Relaxed structures: Ag2CdSiS4

In Ag2CdSiS4, every Ag atom was replaced by Li, Na, K or Au. Each began in the structure of Ag2CdSiS4, and the atoms and the lattice relaxed within its symmetry.

Ag2CdSiS4 (I-42m), relaxed in PBEsol (VASP):
{"group": "I-42m", "cell": {"a": 5.523, "c": 11.318}, "sites": [["Ag", "4d", 0, 0.5, 0.25], ["Cd", "2a", 0, 0, 0], ["S", "8i", 0.2188, 0.2188, 0.6145], ["Si", "2b", 0, 0, 0.5]]}

Li2CdSiS4 (I-42m), relaxed in PBEsol (VASP) (doubtful):
{"group": "I-42m", "cell": {"a": 5.43, "c": 10.926}, "sites": [["Cd", "2a", 0, 0, 0], ["Li", "4d", 0, 0.5, 0.25], ["S", "8i", 0.218, 0.218, 0.6215], ["Si", "2b", 0, 0, 0.5]]}

Li2CdSiS4 (I-42m), relaxed in r2SCAN (GPAW):
{"group": "I-42m", "cell": {"a": 5.479, "c": 10.976}, "sites": [["Cd", "2a", 0, 0, 0], ["Li", "4d", 0, 0.5, 0.25], ["S", "8i", 0.2171, 0.2171, 0.6204], ["Si", "2b", 0, 0, 0.5]]}

Na2CdSiS4 (I-42m), relaxed in r2SCAN (GPAW):
{"group": "I-42m", "cell": {"a": 5.514, "c": 12.764}, "sites": [["Cd", "2a", 0, 0, 0], ["Na", "4d", 0, 0.5, 0.25], ["S", "8i", 0.2164, 0.2164, 0.6031], ["Si", "2b", 0, 0, 0.5]]}

K2CdSiS4 (I-42m), unstable to distortion according to a learned potential, relaxed in r2SCAN (GPAW):
{"group": "I-42m", "cell": {"a": 5.561, "c": 14.454}, "sites": [["Cd", "2a", 0, 0, 0], ["K", "4d", 0, 0.5, 0.25], ["S", "8i", 0.2155, 0.2155, 0.5906], ["Si", "2b", 0, 0, 0.5]]}

Au2CdSiS4 (I-42m), unstable to distortion according to a learned potential, relaxed in r2SCAN (GPAW):
{"group": "I-42m", "cell": {"a": 5.603, "c": 11.224}, "sites": [["Au", "4d", 0, 0.5, 0.25], ["Cd", "2a", 0, 0, 0], ["S", "8i", 0.2184, 0.2184, 0.6136], ["Si", "2b", 0, 0, 0.5]]}

K2CdSiS4 (I-42m), held on the lattice of Ag2CdSiS4, relaxed in PBEsol (VASP):
{"group": "I-42m", "cell": {"a": 5.523, "c": 11.318}, "sites": [["Cd", "2a", 0, 0, 0], ["K", "4d", 0, 0.5, 0.25], ["S", "8i", 0.2223, 0.2223, 0.5961], ["Si", "2b", 0, 0, 0.5]]}

K2CdSiS4 (I-42m), held on the lattice of Ag2CdSiS4, relaxed in r2SCAN (GPAW):
{"group": "I-42m", "cell": {"a": 5.548, "c": 11.614}, "sites": [["Cd", "2a", 0, 0, 0], ["K", "4d", 0, 0.5, 0.25], ["S", "8i", 0.2209, 0.2209, 0.5956], ["Si", "2b", 0, 0, 0.5]]}
